Computed properties of Cd3N2 (P63/mmc)

Cd3N2 was built from Mg3N2 (P63/mmc; itself a constructed crystal) by replacing Mg by Cd.

How was it computed?
Structure relaxed by r2SCAN in a DFT program. Relaxed separately: PBEsol and the machine-learned potential MACE-MPA-0.

Computing times, on virtual CPUs of a shared AMD EPYC server
Method | k-points | One run
r2SCAN | 7×7×2 | 29 s on 1 CPU
PBEsol | 7×7×2 | 19 s on 1 CPU
r2SCAN+D3(BJ) | 7×7×2 | 15 s on 1 CPU
MACE-MPA-0 | n/a | under 1 s on 1 CPU
One run is the wall time to compute the 10-atom cell from scratch, at fixed geometry with those k-points, plus any analysis of its bands, orbitals and charges, which differs between methods.

What does the calculation predict?
Property | r2SCAN | PBEsol | MACE-MPA-0
Formation energy (eV/atom) | 0.460 | 0.520 | 0.511
Volume per atom (Å³) | 16.33 | 16.02 | 16.80
Bulk modulus (GPa) | n/a | 108 | 101
Shear modulus (GPa) | n/a | 28 | 31
Debye temperature from elasticity (K) | n/a | 255 | 272
Highest TO phonon at Γ (cm⁻¹) | n/a | 452 | 435

It has no band gap in r2SCAN. The hybrid HSE06 in a DFT program has no result, as its electronic state failed the program's own checks. The hybrid r2SCAN50 in a DFT program has no result, as its electronic state failed the program's own checks.

What is known of its stability?
At 0 K, PBEsol finds no imaginary vibration at the zone centre. In r2SCAN it is unstable against its elements.

Where are the atoms?
data_Cd3N2
_symmetry_space_group_name_H-M 'P63/mmc'
_symmetry_Int_Tables_number 194
_cell_length_a 3.756
_cell_length_b 3.756
_cell_length_c 13.359
_cell_angle_alpha 90
_cell_angle_beta 90
_cell_angle_gamma 120
loop_
_atom_site_label
_atom_site_fract_x
_atom_site_fract_y
_atom_site_fract_z
N1 0 0 0
N2 0.3333 0.6667 0.25
Cd1 0 0 0.25
Cd2 0.3333 0.6667 0.0791